Relaxed structures from a DFT study of these cases:
- an In vacancy with added 3 H near the interface of amorphous Al2O3 on bixbyite In2O3(001)
- an In vacancy near the interface of amorphous Al2O3 on bixbyite In2O3(001)

They can include metastable forms and reference structures, such as a clean host or a free molecule. Learned potentials proposed many of the starting structures, and made any amorphous part.

A periodic cell (Al44H3In47O138, charge +3, net moment 1 μB), relaxed in r2SCAN:
232
Lattice="10.1571 0 0 0 10.1571 0 0 0 26.5713" pbc="T T T"
O 6.705 4.116 0.055
O 2.127 4.554 0.158
O 3.902 9.344 0.312
In 0.187 4.952 0.981
In 2.637 7.719 0.96
In 0.221 9.785 1.057
In 7.959 2.707 1.155
In 2.755 2.767 1.156
In 5.307 5.396 1.155
In 7.628 7.708 1.162
In 5.27 0.493 1.274
O 9.329 1.214 2.07
O 1.208 6.405 2.124
O 6.339 9.069 2.131
O 4.258 3.975 2.189
O 4.005 6.744 2.301
O 1.723 9.127 2.413
O 3.672 1.298 2.531
O 8.827 4.146 2.479
O 6.772 6.28 2.496
O 9.093 8.62 2.479
O 6.533 1.707 2.581
O 1.416 3.61 2.584
In 7.851 0.1 3.316
In 2.686 5.207 3.279
In 10.027 2.68 3.649
In 5.537 7.71 3.64
In 4.94 2.64 3.733
In 0.501 7.732 3.659
In 2.675 0.138 3.973
In 7.821 5.202 4.031
O 4.037 8.703 4.72
O 8.778 1.263 4.838
O 1.375 1.713 4.815
O 6.468 3.651 4.785
O 6.82 9.164 4.847
O 3.667 4.115 4.878
O 1.76 6.328 4.863
O 9.138 6.783 4.86
O 6.366 6.416 5.231
O 1.279 9.103 5.211
O 4.112 1.321 5.268
O 9.239 4.017 5.268
In 0.18 0.51 6.194
In 2.701 2.696 6.216
In 7.792 2.658 6.184
In 5.23 4.876 6.178
In 0.201 5.558 6.224
In 2.728 7.766 6.17
In 7.777 7.759 6.206
In 5.255 9.947 6.167
O 9.21 9.124 7.147
O 6.356 1.329 7.167
O 4.159 6.435 7.177
O 1.297 4.055 7.254
O 6.784 4.091 7.488
O 3.68 9.201 7.521
O 1.71 1.308 7.588
O 9.117 1.698 7.633
O 1.409 6.821 7.625
O 6.455 8.723 7.619
O 4.034 3.656 7.659
O 8.825 6.381 7.72
In 7.777 0.133 8.388
In 2.75 5.257 8.402
In 5.579 2.664 8.724
In 4.923 7.793 8.725
In 10.072 7.872 8.657
In 0.445 2.737 8.771
In 7.718 5.152 9.011
In 2.718 0.202 9.054
O 9.053 3.731 9.777
O 6.827 1.238 9.928
O 4.016 1.763 9.923
O 3.709 6.408 9.941
O 6.562 6.8 9.858
O 1.365 8.817 9.86
O 8.764 9.052 9.932
O 1.762 4.164 10.027
O 6.32 4.037 10.276
O 4.145 9.185 10.273
O 1.236 1.408 10.366
H 1.106 4.789 10.497
In 7.84 2.729 11.192
O 0.181 5.897 11.241
In 2.736 7.893 11.241
In 5.199 0.588 11.315
In 2.676 2.684 11.336
In 5.269 5.604 11.272
In 0.137 10.003 11.321
In 7.649 7.881 11.357
H 9.373 4.75 12.11
O 4.076 4.096 12.17
O 1.179 6.481 12.177
O 6.233 9.185 12.264
O 9.166 1.4 12.372
O 6.437 1.898 12.586
O 6.795 6.388 12.613
O 9.082 8.791 12.649
O 8.754 4.169 12.652
O 4.013 6.934 12.664
O 1.688 9.182 12.651
O 3.598 1.362 12.858
O 1.533 3.483 13.125
In 7.633 0.192 13.44
In 2.726 5.396 13.376
In 4.939 2.814 13.822
H 2.068 3.061 13.82
In 0.392 7.751 13.846
In 9.835 2.72 13.992
In 5.454 7.799 13.984
In 7.841 5.386 14.21
In 2.503 0.107 14.295
O 3.78 4.326 14.807
O 8.874 7.048 14.899
O 6.94 9.013 14.878
O 1.891 6.481 15.036
O 4.101 9.097 15.026
O 5.758 1.296 15.147
O 1.027 1.502 15.114
O 6.693 3.616 15.063
O 8.632 1.185 15.198
O 6.034 6.164 15.255
O 9.31 4.226 15.363
O 1.041 9.032 15.424
Al 7.191 2.041 15.799
Al 7.967 8.151 15.956
Al 4.724 0.229 16.074
Al 10.108 0.228 16.131
O 3.3 1.249 16.29
Al 6.008 4.758 16.273
O 1.596 3.95 16.426
Al 3.115 4.878 16.352
Al 1.67 7.371 16.617
Al 1.862 2.15 16.785
Al 0.033 4.821 16.769
O 9.086 9.119 16.939
O 4.62 4.07 17.145
O 0.143 6.548 17.229
O 7.006 7.641 17.329
O 7.454 4.899 17.373
O 7.277 2.128 17.546
O 3.003 6.267 17.469
O 5.618 10.005 17.508
O 0.566 1.145 17.567
O 1.411 8.583 17.951
Al 9.821 8.145 18.342
Al 7.993 3.508 18.444
O 9.762 3.991 18.378
Al 7.441 6.334 18.384
O 2.385 2.854 18.51
Al 5.839 8.442 18.465
Al 4.12 3.221 18.615
Al 6.498 0.88 18.706
O 4.143 8.218 18.894
O 5.918 6.52 19.218
Al 0.695 0.733 19.306
Al 3.755 6.431 19.27
Al 2.542 8.772 19.267
O 4.969 1.829 19.374
O 8.746 6.972 19.423
Al 1.057 3.605 19.49
O 6.8 9.438 19.562
O 9.714 9.525 19.628
O 6.867 3.965 19.701
O 4.155 4.61 19.683
O 2.397 0.293 19.759
O 7.677 1.487 20
O 2.15 7.243 20.061
O 0.243 2.2 20.23
O 1.786 4.725 20.648
Al 5.858 5.318 20.602
Al 8.198 9.887 20.649
Al 3.905 1.011 20.768
Al 6.474 2.592 20.903
O 4.347 6.373 21.174
Al 8.461 6.826 21.235
Al 1.501 6.33 21.423
O 3.061 2.433 21.517
Al 3.582 4.228 21.485
O 5.537 1.218 21.708
Al 9.291 2.313 21.671
O 7.176 5.768 21.737
O 3.702 9.496 21.747
O 5.398 3.946 21.768
O 7.862 8.424 21.783
O 9.95 6.16 21.946
O 9.113 0.571 22.039
O 7.763 3.039 22.057
Al 3.964 7.746 22.18
O 0.194 3.396 22.633
O 2.316 7.313 22.712
Al 1.889 2.797 22.931
O 1.453 0.924 22.962
Al 6.827 4.232 23.077
O 2.813 4.457 23.081
Al 2.903 10.129 23.186
Al 6.97 8.338 23.337
Al 10.116 0.049 23.399
Al 5.701 1.165 23.447
Al 9.879 4.985 23.382
O 5.223 7.833 23.472
O 0.06 8.536 23.939
O 6.894 10.037 23.995
O 4.092 0.873 24.117
O 6.173 2.71 24.114
O 8.316 4.71 24.119
O 5.912 5.343 24.249
O 7.868 7.332 24.45
O 0.854 5.817 24.492
Al 1.715 7.596 24.464
O 2.529 9.224 24.602
O 1.746 2.987 24.706
O 9.48 1.03 24.797
Al 2.475 4.776 24.941
Al 4.914 6.678 24.86
O 3.183 6.66 25.236
Al 7.899 0.39 25.388
Al 7.428 5.695 25.359
Al 9.394 7.758 25.384
Al 0.501 2.158 25.596
O 4.299 4.378 25.601
Al 3.235 0.359 25.734
Al 5.539 3.004 25.721
O 6.026 6.804 26.302
O 0.88 7.999 26.286
O 8.573 9.164 26.32
O 6.871 1.359 26.413
O 1.613 1.05 26.543
O 4.273 1.871 26.462
O 8.799 6.319 26.531
O 9.671 3.207 26.557

A periodic cell (Al44H3In47O138, charge +3, net moment 1 μB), relaxed in r2SCAN:
232
Lattice="10.1571 0 0 0 10.1571 0 0 0 26.5713" pbc="T T T"
O 6.72 4.104 0.061
O 2.137 4.542 0.162
O 3.916 9.334 0.32
In 0.199 4.945 0.98
In 2.654 7.708 0.96
In 0.238 9.775 1.052
In 7.977 2.698 1.161
In 2.768 2.758 1.158
In 5.324 5.387 1.157
In 7.643 7.7 1.156
In 5.286 0.484 1.279
O 9.355 1.21 2.073
O 1.227 6.394 2.127
O 6.36 9.063 2.13
O 4.271 3.968 2.19
O 4.024 6.736 2.302
O 1.742 9.125 2.414
O 3.688 1.296 2.538
O 8.851 4.141 2.484
O 6.792 6.273 2.493
O 9.113 8.613 2.47
O 6.549 1.701 2.586
O 1.441 3.595 2.601
In 7.88 0.097 3.308
In 2.704 5.203 3.281
In 5.566 7.702 3.639
In 4.959 2.642 3.732
In 10.048 2.679 3.666
In 0.524 7.736 3.65
In 2.692 0.141 3.977
In 7.852 5.212 4.031
O 4.066 8.709 4.699
O 8.8 1.262 4.836
O 6.49 3.658 4.774
O 6.863 9.157 4.839
O 1.391 1.712 4.862
O 3.696 4.123 4.885
O 1.781 6.334 4.865
O 9.164 6.802 4.85
O 6.406 6.425 5.235
O 1.303 9.111 5.213
O 4.128 1.327 5.275
O 9.264 4.032 5.277
In 5.313 9.954 6.131
In 0.186 0.491 6.213
In 2.729 2.711 6.219
In 7.803 2.668 6.173
In 5.271 4.883 6.176
In 0.21 5.605 6.232
In 2.754 7.767 6.152
In 7.826 7.77 6.228
O 6.37 1.343 7.16
O 1.332 4.101 7.231
O 4.197 6.445 7.158
O 9.248 9.12 7.197
O 6.812 4.102 7.492
O 3.748 9.191 7.458
O 9.13 1.709 7.603
O 6.491 8.745 7.61
O 1.715 1.363 7.676
O 4.05 3.667 7.669
O 8.852 6.382 7.713
O 1.441 6.871 7.652
In 7.789 0.164 8.412
In 2.784 5.301 8.375
In 5.597 2.685 8.73
In 0.413 2.824 8.682
In 4.993 7.781 8.71
In 10.086 7.852 8.777
In 2.851 0.177 8.944
In 7.763 5.158 9.031
O 9.054 3.701 9.78
O 6.605 6.804 9.84
O 1.395 9.054 9.819
O 6.788 1.293 9.923
O 3.948 1.757 9.93
O 3.723 6.44 9.92
O 1.796 4.205 10.018
O 8.738 9.151 9.951
O 4.182 9.173 10.229
O 6.294 4.068 10.266
H 1.141 4.766 10.476
O 0.981 1.7 10.602
O 9.91 6.699 10.774
H 0.308 2.129 11.172
In 2.693 7.933 11.191
In 5.216 0.556 11.308
In 7.791 2.813 11.28
In 5.274 5.65 11.261
In 0.082 9.934 11.348
In 2.769 2.762 11.378
In 7.757 7.807 11.366
O 0.873 6.699 11.784
O 4.121 4.144 12.218
O 6.249 9.143 12.234
O 9.17 1.379 12.326
O 6.384 1.847 12.593
O 6.739 6.41 12.618
O 3.924 6.954 12.641
O 1.679 9.21 12.628
O 9.038 8.828 12.72
O 8.594 4.019 12.787
O 3.578 1.389 12.863
O 1.536 3.564 13.116
In 7.598 0.185 13.446
In 2.765 5.402 13.44
H 2.02 3.098 13.823
In 0.343 7.742 13.799
In 4.952 2.794 13.871
In 9.77 2.768 13.992
In 5.456 7.788 13.955
In 7.835 5.333 14.178
In 2.476 0.114 14.291
O 3.781 4.312 14.86
O 1.775 6.533 14.903
O 8.839 7.019 14.879
O 6.905 9.004 14.891
O 4.078 9.079 15.003
O 1.001 1.532 15.091
O 6.655 3.585 15.116
O 8.612 1.158 15.195
O 5.758 1.266 15.165
O 6.018 6.146 15.247
O 1.01 9.041 15.395
O 9.272 4.191 15.459
Al 7.19 2.021 15.822
Al 7.946 8.122 15.938
Al 4.712 0.197 16.065
Al 10.073 0.225 16.107
O 3.282 1.228 16.265
Al 6.015 4.758 16.289
O 1.598 3.945 16.442
Al 3.157 4.785 16.436
Al 1.653 7.371 16.558
Al 1.84 2.131 16.762
Al 0.031 4.809 16.8
O 9.071 9.095 16.925
O 4.65 4.03 17.191
O 0.15 6.543 17.215
O 6.989 7.625 17.325
O 7.446 4.892 17.399
O 3.006 6.264 17.399
O 5.599 10 17.514
O 0.555 1.127 17.553
O 7.295 2.102 17.57
O 1.416 8.569 17.919
Al 9.823 8.13 18.317
Al 7.996 3.503 18.448
O 9.767 3.99 18.413
Al 7.433 6.332 18.389
Al 5.834 8.44 18.448
O 2.389 2.833 18.509
Al 4.127 3.18 18.649
Al 6.506 0.859 18.713
O 4.145 8.197 18.881
O 5.903 6.488 19.218
Al 2.538 8.746 19.238
Al 0.699 0.71 19.292
Al 3.782 6.419 19.272
O 4.974 1.794 19.393
O 8.746 6.959 19.418
Al 1.063 3.58 19.503
O 6.807 9.41 19.555
O 9.721 9.501 19.616
O 6.863 3.926 19.713
O 4.15 4.589 19.693
O 2.4 0.263 19.753
O 7.68 1.45 20.024
O 2.159 7.213 20.038
O 0.252 2.169 20.231
Al 5.865 5.288 20.607
Al 8.207 9.861 20.646
O 1.791 4.7 20.663
Al 3.908 0.98 20.777
Al 6.48 2.56 20.917
O 4.356 6.357 21.178
Al 8.467 6.806 21.23
Al 1.508 6.315 21.411
O 3.065 2.41 21.518
Al 3.586 4.208 21.493
O 5.539 1.194 21.724
Al 9.296 2.285 21.669
O 7.186 5.744 21.734
O 5.402 3.925 21.778
O 7.867 8.403 21.783
O 3.708 9.477 21.755
O 9.958 6.144 21.942
O 9.127 0.543 22.042
O 7.77 3.013 22.067
Al 3.973 7.728 22.183
O 0.201 3.373 22.632
O 2.322 7.295 22.705
Al 1.895 2.777 22.935
O 1.466 0.906 22.974
Al 6.838 4.212 23.081
O 2.825 4.434 23.09
Al 2.914 10.111 23.195
Al 6.981 8.322 23.34
Al 10.127 0.031 23.403
Al 9.89 4.966 23.377
Al 5.71 1.147 23.459
O 5.234 7.816 23.474
O 0.075 8.518 23.942
O 6.904 10.019 24.003
O 4.1 0.856 24.128
O 6.185 2.692 24.123
O 8.328 4.695 24.119
O 5.925 5.326 24.252
O 0.863 5.801 24.491
O 7.881 7.316 24.451
Al 1.726 7.576 24.46
O 2.543 9.202 24.609
O 1.754 2.973 24.71
O 9.492 1.014 24.801
Al 2.485 4.76 24.943
Al 4.925 6.66 24.861
O 3.194 6.641 25.233
Al 7.911 0.377 25.391
Al 7.442 5.681 25.358
Al 9.409 7.742 25.384
Al 0.51 2.145 25.599
O 4.313 4.367 25.608
Al 3.247 0.344 25.739
Al 5.552 2.993 25.729
O 6.039 6.792 26.301
O 0.893 7.983 26.291
O 8.588 9.15 26.318
O 6.889 1.345 26.423
O 1.626 1.037 26.545
O 4.287 1.86 26.47
O 8.813 6.304 26.532
O 9.686 3.196 26.56

A periodic cell (Al44H3In47O138, charge +3, net moment 1 μB), relaxed in r2SCAN:
232
Lattice="10.1571 0 0 0 10.1571 0 0 0 26.5713" pbc="T T T"
O 6.731 4.101 0.057
O 2.145 4.533 0.162
O 3.922 9.32 0.318
In 0.206 4.933 0.988
In 2.654 7.703 0.969
In 0.242 9.77 1.06
In 2.775 2.748 1.162
In 7.982 2.694 1.167
In 5.331 5.381 1.156
In 7.652 7.695 1.163
In 5.287 0.473 1.287
O 9.358 1.206 2.072
O 1.229 6.392 2.12
O 6.367 9.057 2.129
O 4.284 3.953 2.175
O 4.03 6.727 2.294
O 1.748 9.12 2.414
O 3.692 1.285 2.536
O 8.853 4.139 2.476
O 6.796 6.268 2.491
O 9.12 8.611 2.47
O 6.556 1.694 2.584
O 1.44 3.593 2.59
In 7.888 0.096 3.317
In 2.71 5.197 3.273
In 5.567 7.696 3.638
In 4.968 2.637 3.732
In 10.054 2.674 3.666
In 0.532 7.736 3.656
In 2.702 0.127 3.984
In 7.85 5.207 4.029
O 4.068 8.691 4.701
O 8.811 1.259 4.845
O 1.402 1.698 4.838
O 6.498 3.651 4.778
O 1.79 6.337 4.846
O 9.163 6.802 4.842
O 6.864 9.154 4.834
O 3.704 4.117 4.854
O 9.262 4.034 5.249
O 6.401 6.422 5.233
O 1.311 9.103 5.221
O 4.143 1.313 5.266
In 5.32 9.947 6.131
In 0.212 0.504 6.23
In 2.73 2.704 6.2
In 7.834 2.68 6.181
In 5.268 4.875 6.171
In 0.221 5.597 6.207
In 2.756 7.743 6.163
In 7.824 7.773 6.219
O 1.326 4.081 7.142
O 6.395 1.338 7.154
O 4.185 6.416 7.183
O 9.247 9.128 7.183
O 3.762 9.175 7.449
O 6.83 4.106 7.494
O 9.17 1.745 7.622
O 4.084 3.64 7.602
O 1.433 6.837 7.64
O 6.5 8.747 7.615
O 1.735 1.345 7.66
O 8.838 6.38 7.691
In 7.812 0.195 8.391
In 2.763 5.233 8.404
In 5.598 2.68 8.693
In 0.471 2.88 8.727
In 4.988 7.768 8.699
In 10.071 7.829 8.734
In 2.867 0.172 8.927
In 7.761 5.179 9.028
O 1.415 8.99 9.747
O 9.007 3.694 9.81
O 6.827 1.323 9.943
O 4.008 1.723 9.909
O 1.899 4.023 9.857
O 3.718 6.436 9.935
O 6.602 6.818 9.856
O 8.723 9.181 9.928
O 6.227 4.101 10.245
O 4.178 9.153 10.226
O 0.937 1.603 10.596
O 9.771 6.828 10.806
H 0.38 2.122 11.197
In 2.675 7.891 11.167
In 0.12 9.847 11.243
In 5.215 0.551 11.28
In 2.804 2.857 11.28
In 7.685 2.914 11.253
In 5.243 5.677 11.27
In 7.73 7.845 11.371
O 0.732 6.742 11.803
H 0.784 4.534 12.124
O 4.168 4.149 12.29
O 6.193 9.148 12.275
O 6.445 1.829 12.601
O 6.711 6.432 12.633
O 1.698 9.207 12.563
O 9.513 1.316 12.687
O 1.325 4.006 12.749
O 3.884 6.944 12.669
O 8.983 8.932 12.711
O 3.546 1.452 12.81
O 8.571 3.989 12.806
H 9.889 0.725 13.36
In 7.488 0.173 13.54
In 2.785 5.403 13.534
In 0.316 7.803 13.804
In 4.916 2.793 13.863
In 5.39 7.791 13.975
In 9.957 3.022 14.051
In 2.433 0.207 14.236
In 7.776 5.359 14.167
O 3.744 4.27 14.925
O 8.819 7.032 14.867
O 1.787 6.643 14.967
O 6.84 8.972 14.951
O 4.02 9.133 14.967
O 5.753 1.262 15.14
O 1.019 1.715 15.105
O 6.628 3.603 15.116
O 0.804 9.33 15.147
O 8.574 1.174 15.234
O 5.968 6.142 15.272
O 9.225 4.285 15.493
Al 7.168 2.051 15.82
Al 7.94 8.114 15.955
Al 4.681 0.209 16.054
Al 9.977 0.299 16.108
O 3.277 1.26 16.276
Al 6.015 4.757 16.32
O 1.55 3.986 16.493
Al 3.173 4.683 16.519
Al 1.718 7.166 16.695
Al 1.822 2.147 16.753
Al 10.132 4.796 16.875
O 9.069 9.085 16.937
O 4.685 3.978 17.233
O 0.144 6.509 17.288
O 6.987 7.602 17.339
O 7.449 4.88 17.432
O 3.041 6.164 17.483
O 5.583 9.999 17.5
O 0.539 1.14 17.555
O 7.262 2.107 17.57
O 1.454 8.54 17.827
Al 9.832 8.132 18.306
Al 7.427 6.324 18.42
Al 5.832 8.444 18.431
O 2.393 2.847 18.511
Al 7.972 3.473 18.487
O 9.74 3.962 18.462
Al 6.496 0.852 18.707
Al 4.136 3.152 18.692
O 4.15 8.177 18.864
O 5.89 6.459 19.232
Al 2.542 8.737 19.195
Al 0.707 0.716 19.292
Al 3.817 6.404 19.317
O 4.969 1.756 19.408
O 8.743 6.964 19.43
Al 1.068 3.575 19.528
O 6.813 9.405 19.539
O 9.748 9.49 19.604
O 2.404 0.246 19.726
O 6.838 3.904 19.735
O 4.159 4.563 19.731
O 7.685 1.448 20.008
O 2.149 7.22 20.018
O 0.269 2.157 20.25
Al 5.868 5.267 20.632
Al 8.215 9.852 20.637
O 1.796 4.704 20.672
Al 3.914 0.955 20.789
Al 6.488 2.541 20.941
O 4.357 6.36 21.188
Al 8.47 6.803 21.241
Al 1.506 6.324 21.404
O 3.068 2.391 21.518
Al 3.593 4.184 21.514
O 5.551 1.175 21.735
Al 9.312 2.276 21.688
O 7.194 5.734 21.737
O 5.408 3.909 21.808
O 7.865 8.402 21.78
O 3.705 9.473 21.756
O 9.962 6.141 21.943
O 9.133 0.53 22.034
O 7.782 2.998 22.076
Al 3.975 7.727 22.199
O 0.212 3.37 22.637
O 2.321 7.292 22.7
Al 1.901 2.763 22.949
O 1.463 0.897 22.972
Al 6.846 4.194 23.102
O 2.837 4.411 23.102
Al 2.91 10.104 23.2
Al 6.987 8.318 23.345
Al 10.126 0.018 23.405
Al 9.898 4.963 23.383
Al 5.712 1.135 23.472
O 5.24 7.812 23.477
O 0.078 8.508 23.939
O 6.909 10.011 24.009
O 4.097 0.851 24.126
O 6.193 2.679 24.131
O 8.337 4.685 24.124
O 5.935 5.318 24.255
O 7.889 7.307 24.447
O 0.874 5.791 24.489
Al 1.73 7.563 24.466
O 2.55 9.189 24.608
O 1.759 2.958 24.718
O 9.492 1.009 24.795
Al 2.496 4.749 24.95
Al 4.936 6.651 24.864
O 3.204 6.625 25.219
Al 7.915 0.374 25.398
Al 7.449 5.672 25.366
Al 9.413 7.736 25.388
Al 0.513 2.134 25.605
O 4.321 4.349 25.614
Al 3.25 0.334 25.745
Al 5.565 2.975 25.742
O 6.047 6.787 26.301
O 0.902 7.972 26.283
O 8.594 9.146 26.319
O 6.888 1.346 26.421
O 1.627 1.022 26.544
O 4.29 1.843 26.469
O 8.819 6.301 26.532
O 9.688 3.189 26.558

A periodic cell (Al44H3In47O138, charge +1, net moment 1 μB), relaxed in r2SCAN:
232
Lattice="10.1571 0 0 0 10.1571 0 0 0 26.5713" pbc="T T T"
O 6.688 4.114 0.06
O 2.108 4.529 0.156
O 3.892 9.341 0.324
In 0.177 4.94 1.008
In 2.623 7.719 0.98
In 0.208 9.79 1.073
In 7.947 2.704 1.168
In 2.747 2.764 1.185
In 5.301 5.401 1.177
In 7.623 7.71 1.182
In 5.257 0.494 1.298
O 9.318 1.221 2.072
O 1.205 6.408 2.121
O 6.329 9.07 2.136
O 4.254 3.969 2.188
O 3.996 6.745 2.308
O 1.718 9.134 2.414
O 3.661 1.299 2.543
O 8.81 4.15 2.471
O 6.761 6.284 2.496
O 9.088 8.635 2.474
O 6.521 1.712 2.588
O 1.398 3.621 2.591
In 7.844 0.109 3.345
In 2.679 5.212 3.311
In 10.016 2.685 3.679
In 0.497 7.741 3.673
In 5.521 7.718 3.667
In 4.938 2.65 3.763
In 2.67 0.137 4.003
In 7.806 5.209 4.043
O 4.016 8.7 4.74
O 8.774 1.275 4.849
O 1.375 1.712 4.812
O 6.469 3.657 4.802
O 9.115 6.797 4.802
O 6.799 9.168 4.843
O 3.676 4.12 4.871
O 1.75 6.35 4.859
O 9.228 4.031 5.241
O 6.337 6.42 5.222
O 1.266 9.111 5.216
O 4.109 1.317 5.267
In 0.186 0.522 6.236
In 2.697 2.701 6.232
In 7.809 2.697 6.233
In 5.24 4.882 6.226
In 0.176 5.579 6.228
In 2.699 7.768 6.221
In 7.765 7.76 6.211
In 5.244 9.957 6.206
O 9.196 9.128 7.142
O 6.359 1.358 7.158
O 1.286 4.054 7.169
O 4.125 6.428 7.197
O 6.815 4.122 7.536
O 3.665 9.206 7.543
O 1.733 1.295 7.593
O 9.153 1.734 7.636
O 4.063 3.647 7.621
O 8.759 6.37 7.579
O 1.367 6.822 7.638
O 6.437 8.743 7.614
In 7.779 0.178 8.377
In 2.716 5.221 8.441
In 4.907 7.785 8.742
In 9.993 7.844 8.698
In 5.571 2.695 8.763
In 0.518 2.773 8.829
In 2.707 0.203 9.112
In 7.814 5.191 9.086
O 9.055 3.646 9.827
O 6.496 6.819 9.831
O 6.779 1.241 9.913
O 1.846 4.06 9.908
O 1.36 8.748 9.892
O 8.751 9.231 9.924
O 4.024 1.762 9.957
O 3.704 6.388 9.971
O 6.358 4.047 10.297
O 9.231 6.526 10.327
O 4.128 9.162 10.3
O 1.275 1.349 10.393
H 9.989 6.182 10.818
In 7.827 2.646 11.187
In 5.185 0.563 11.325
In 5.305 5.605 11.281
In 2.745 7.827 11.256
In 7.703 7.866 11.279
In 0.151 9.993 11.309
In 2.636 2.777 11.361
H 9.205 4.551 11.976
O 4.196 4.064 12.244
H 0.929 5.423 12.221
O 6.28 9.169 12.247
O 1.175 6.37 12.334
O 9.236 1.402 12.401
O 6.468 1.826 12.6
O 6.841 6.396 12.612
O 9.11 8.782 12.647
O 8.684 4.108 12.66
O 4.031 6.904 12.694
O 1.705 9.095 12.677
O 3.619 1.334 12.859
O 1.499 3.729 12.935
In 7.704 0.182 13.433
In 2.858 5.294 13.479
In 4.969 2.76 13.812
In 0.394 7.751 13.837
In 10.088 2.769 13.922
In 5.521 7.809 13.926
In 7.875 5.37 14.22
In 2.553 0.082 14.268
O 4.113 4.458 14.948
O 8.933 7.022 14.923
O 6.984 9.022 14.874
O 6.743 3.616 15.028
O 4.16 9.107 15.014
O 1.083 1.419 15.118
O 8.694 1.163 15.214
O 5.809 1.315 15.184
O 9.382 4.203 15.332
O 2.119 6.307 15.254
O 6.163 6.253 15.275
O 1.115 8.929 15.459
Al 7.274 2.058 15.781
Al 7.959 8.111 15.95
Al 4.768 0.235 16.073
Al 10.127 0.202 16.115
Al 5.847 4.744 16.112
O 3.354 1.246 16.336
O 1.654 3.916 16.432
Al 3.096 4.987 16.361
Al 0.084 4.803 16.743
Al 1.706 7.374 16.67
Al 1.903 2.124 16.783
O 9.111 9.078 16.924
O 4.612 4.107 17.229
O 0.18 6.526 17.248
O 7.385 4.894 17.318
O 7.004 7.673 17.36
O 5.627 10.012 17.529
O 0.591 1.118 17.56
O 7.317 2.113 17.55
O 3.024 6.28 17.613
O 1.408 8.575 18.008
Al 7.384 6.306 18.348
Al 9.81 8.115 18.338
Al 7.965 3.557 18.38
O 9.757 3.988 18.351
O 2.377 2.826 18.547
Al 5.836 8.463 18.481
Al 4.106 3.224 18.634
Al 6.52 0.887 18.708
O 4.158 8.251 18.97
O 5.885 6.5 19.229
Al 0.693 0.716 19.295
Al 3.794 6.435 19.31
Al 2.541 8.763 19.316
O 4.984 1.838 19.405
O 8.709 6.937 19.409
Al 1.038 3.595 19.478
O 6.798 9.439 19.584
O 9.701 9.509 19.632
O 6.886 3.955 19.708
O 4.152 4.587 19.745
O 2.389 0.289 19.793
O 7.68 1.464 20.042
O 2.168 7.251 20.131
O 0.229 2.184 20.222
Al 5.855 5.29 20.611
O 1.757 4.707 20.657
Al 8.195 9.871 20.658
Al 3.901 1.002 20.777
Al 6.464 2.574 20.903
O 4.363 6.365 21.212
Al 8.446 6.804 21.219
Al 1.496 6.306 21.449
O 3.057 2.416 21.547
Al 3.579 4.207 21.5
Al 9.26 2.293 21.644
O 5.526 1.202 21.728
O 7.17 5.748 21.748
O 5.398 3.925 21.791
O 7.856 8.402 21.79
O 3.692 9.488 21.772
O 9.935 6.15 21.954
O 9.108 0.554 22.051
O 7.744 3.018 22.076
Al 3.946 7.737 22.195
O 0.166 3.378 22.626
O 2.307 7.296 22.746
Al 1.86 2.787 22.926
O 1.442 0.914 22.976
Al 6.816 4.217 23.087
O 2.788 4.455 23.082
Al 2.895 10.127 23.204
Al 6.961 8.322 23.342
Al 10.105 0.042 23.411
Al 9.859 4.969 23.384
Al 5.694 1.155 23.462
O 5.211 7.828 23.49
O 0.047 8.53 23.95
O 6.888 10.025 24.003
O 4.087 0.862 24.137
O 6.163 2.698 24.133
O 8.301 4.699 24.132
O 5.901 5.335 24.253
O 0.836 5.8 24.496
O 7.857 7.32 24.457
Al 1.702 7.59 24.485
O 2.516 9.222 24.619
O 1.724 2.978 24.699
O 9.47 1.023 24.809
Al 2.454 4.764 24.945
Al 4.899 6.663 24.87
O 3.169 6.65 25.252
Al 7.888 0.384 25.399
Al 7.413 5.687 25.371
Al 9.38 7.749 25.395
Al 0.489 2.156 25.606
O 4.277 4.366 25.594
Al 5.521 3.001 25.734
Al 3.226 0.357 25.751
O 6.011 6.795 26.306
O 0.869 7.988 26.287
O 8.562 9.157 26.323
O 6.861 1.352 26.423
O 1.602 1.048 26.549
O 4.261 1.867 26.475
O 8.784 6.315 26.541
O 9.655 3.206 26.556
